Triclinic K4Li3AgTi2S8 from first principles

K4Li3AgTi2S8 was derived from K2Ag2TiS4 (C222; itself a constructed crystal) by rearranging the Ti and Ag atoms into a pattern of space group P1, then replacing 75% of the Ag by Li in an ordered pattern.

Structure relaxed by r2SCAN in the program VASP. Also run on that structure: the hybrid HSE06 (VASP). Relaxed separately: PBEsol (VASP).

Computing times, on virtual CPUs of a shared Intel Xeon server
Method | k-points | One run
r2SCAN (VASP) | 3×3×3 | 8.3 min on 4 CPUs
PBEsol (VASP) | 3×3×3 | 5.7 min on 2 CPUs
HSE06 (VASP) | 2×2×2 | 4.6 min on 16 CPUs
One run is the wall time to compute the 18-atom cell from scratch, at fixed geometry with those k-points, plus any analysis of its bands, orbitals and charges, which differs between methods.

The formation energy's elemental references include the S8 molecule. Optical values are for the mean permittivity over polarisations, from direct transitions, broadened by 0.1 eV or more, and lack excitons, local fields and phonons. They have a k-mesh of their own (4×4×4), which can leave them a few per cent off. For HSE06 they come from the transitions of r2SCAN, all moved by the difference between the direct gaps, which can jump by a few tenths of an eV where that gap changes its k-point or its bands. The onset of absorption is not the band gap. In tests on known crystals, it was typically 23% too low in PBEsol and 8% too low in r2SCAN, but 9% too high with the hybrid HSE06.

Band gap (eV): r2SCAN gives 0.45, HSE06 gives 1.25, PBEsol gives 0.25
Formation energy (eV/atom): r2SCAN gives −1.365, PBEsol gives −1.174
Volume per atom (Å³): r2SCAN gives 24.46, PBEsol gives 23.64
Onset of strong absorption (10 per μm), in eV: r2SCAN gives 2.65, HSE06 gives 3.18, PBEsol gives 2.30

In r2SCAN the gap is nearly direct in this ordered cell; the valence edge is mainly S p and Ag d; the conduction edge is mainly Ti d.

The crystal is triclinic (P1). Its primitive cell in extended XYZ format, in Å:
18
Lattice="3.0147 -6.5887 -0.0128 5.9479 -0.033 5.7574 -5.8362 0.094 5.6404" pbc="T T T"
S 4.677 -1.158 4.386
S -1.598 -1.353 4.361
S 4.468 -4.95 4.334
S -1.218 -5.285 4.414
S 1.494 -5.441 7.005
S 1.757 -5.121 1.321
S 1.425 -1.237 1.279
S 1.622 -1.613 7.036
K -1.14 -3.154 7.225
K 4.313 -3.395 7.089
K 1.772 -3.287 4.328
K 1.399 -3.213 9.861
Ti -2.787 -0.031 5.673
Ti 8.875 -6.525 5.771
Ag 5.925 -6.442 5.725
Li 0.257 -0.078 5.652
Li 5.703 -6.395 3.018
Li 2.922 -0.229 8.405